Relaxed structures: Pm-3m MgPd(100) on Fm-3m TaN(100)

1 cell of MgPd(100) on 1 of TaN(100), with [001] along [011]; the film is strained by −1.2% and −1.2% in the plane and +2.2% along its normal. The learned potential PET-MAD placed the film on the substrate, for up to three pairs of terminations. DFT then relaxed up to 6 Å on each side of the interface, with the rest of the substrate held and the rest of the film rigid, and the same atoms of each slab alone.

The strained slab of Pm-3m MgPd(100) alone (4 Mg and 4 Pd atoms), relaxed in r2SCAN+rVV10:
8
Lattice="3.1032 0 0 0 3.1032 0 0 0 24" pbc="T T F"
Pd 1.291 1.505 6.395
Mg 2.842 3.056 7.846
Pd 1.291 1.504 9.499
Mg 2.842 3.056 11.098
Pd 1.29 1.504 12.75
Mg 2.842 3.056 14.332
Pd 1.29 1.505 15.971
Mg 2.839 3.058 17.468

The interface (4 Mg, 6 N, 4 Pd and 6 Ta atoms), relaxed in r2SCAN+rVV10:
20
Lattice="3.1032 0 0 0 3.1032 0 0 0 38.4" pbc="T T F"
N 2.826 3.003 7.009
Ta 1.272 1.448 7.37
Ta 2.865 3.025 9.295
N 1.314 1.476 9.547
N 2.802 3.01 11.55
Ta 1.259 1.462 11.761
Ta 3.089 0.154 13.72
N 1.525 1.696 14.05
N 2.988 0.063 16.004
Ta 1.43 1.61 16.266
Ta 3.019 0.093 18.224
N 1.468 1.644 18.518
Mg 1.433 1.612 20.636
Pd 2.978 0.054 22.127
Mg 1.415 1.596 23.792
Pd 2.961 0.038 25.405
Mg 1.405 1.586 27.058
Pd 2.959 0.035 28.621
Mg 1.405 1.585 30.256
Pd 2.957 0.034 31.693

The strained slab of Pm-3m MgPd(100) alone (4 Mg and 4 Pd atoms), relaxed in r2SCAN+rVV10:
8
Lattice="3.1032 0 0 0 3.1032 0 0 0 24" pbc="T T F"
Mg 1.322 1.516 6.326
Pd 2.874 3.067 7.87
Mg 1.322 1.516 9.564
Pd 2.874 3.067 11.194
Mg 1.322 1.516 12.834
Pd 2.876 3.068 14.397
Mg 1.322 1.515 16.032
Pd 2.873 3.067 17.469
